Relaxed crystal structures

Li5Fe3Ga2O10 (Pm), relaxed in r2SCAN+U:
{"group": "Pm", "cell": {"a": 5.487, "b": 3.121, "c": 12.76, "beta": 98}, "sites": [["Ga", "1a", 0, 0, 0], ["Fe", "1a", 0.7362, 0, 0.2011], ["Fe", "1a", 0.1445, 0, 0.4024], ["Fe", "1a", 0.8674, 0, 0.6024], ["Ga", "1a", 0.2676, 0, 0.8031], ["Li", "1b", 0.4997, 0.5, -0.0008], ["Li", "1b", 0.2378, 0.5, 0.2], ["Li", "1b", 0.6396, 0.5, 0.4001], ["Li", "1b", 0.3701, 0.5, 0.6024], ["Li", "1b", 0.7659, 0.5, 0.8009], ["O", "1a", 0.0429, 0, 0.147], ["O", "1a", 0.8065, 0, 0.3494], ["O", "1a", 0.1719, 0, 0.5508], ["O", "1a", 0.934, 0, 0.7519], ["O", "1a", 0.3015, 0, 0.9498], ["O", "1b", 0.5634, 0.5, 0.1567], ["O", "1b", 0.2861, 0.5, 0.3568], ["O", "1b", 0.695, 0.5, 0.5572], ["O", "1b", 0.4084, 0.5, 0.7587], ["O", "1b", 0.8309, 0.5, 0.955]]}

Li3Zn4Fe3O10 (Pm), relaxed in r2SCAN+U:
{"group": "Pm", "cell": {"a": 5.541, "b": 3.197, "c": 12.941, "beta": 98.27}, "sites": [["Zn", "1a", 0, 0, 0], ["Fe", "1a", 0.7342, 0, 0.1971], ["Fe", "1a", 0.1346, 0, 0.3924], ["Fe", "1a", 0.858, 0, 0.5873], ["Zn", "1a", 0.2687, 0, 0.7898], ["Zn", "1b", 0.4973, 0.5, -0.0073], ["Li", "1b", 0.225, 0.5, 0.1961], ["Li", "1b", 0.6285, 0.5, 0.3919], ["Li", "1b", 0.3602, 0.5, 0.5913], ["Zn", "1b", 0.7542, 0.5, 0.7911], ["O", "1a", 0.0369, 0, 0.1515], ["O", "1a", 0.7942, 0, 0.3433], ["O", "1a", 0.1604, 0, 0.5386], ["O", "1a", 0.9112, 0, 0.7373], ["O", "1a", 0.3127, 0, 0.9462], ["O", "1b", 0.5595, 0.5, 0.1506], ["O", "1b", 0.2741, 0.5, 0.3518], ["O", "1b", 0.6928, 0.5, 0.5462], ["O", "1b", 0.4102, 0.5, 0.7413], ["O", "1b", 0.8162, 0.5, 0.944]]}

Li5Fe3Al2O10 (Pm), relaxed in r2SCAN+U:
{"group": "Pm", "cell": {"a": 5.458, "b": 3.076, "c": 12.662, "beta": 97.86}, "sites": [["Al", "1a", 0, 0, 0], ["Fe", "1a", 0.7414, 0, 0.2009], ["Fe", "1a", 0.1491, 0, 0.4046], ["Fe", "1a", 0.8712, 0, 0.6068], ["Al", "1a", 0.2646, 0, 0.8077], ["Li", "1b", 0.4964, 0.5, -0.0019], ["Li", "1b", 0.2386, 0.5, 0.1982], ["Li", "1b", 0.6432, 0.5, 0.402], ["Li", "1b", 0.3719, 0.5, 0.6088], ["Li", "1b", 0.7659, 0.5, 0.8054], ["O", "1a", 0.0432, 0, 0.1417], ["O", "1a", 0.8112, 0, 0.3505], ["O", "1a", 0.1762, 0, 0.5542], ["O", "1a", 0.9444, 0, 0.7567], ["O", "1a", 0.2865, 0, 0.9484], ["O", "1b", 0.5636, 0.5, 0.156], ["O", "1b", 0.292, 0.5, 0.3565], ["O", "1b", 0.6936, 0.5, 0.561], ["O", "1b", 0.3974, 0.5, 0.7685], ["O", "1b", 0.8436, 0.5, 0.9601]]}
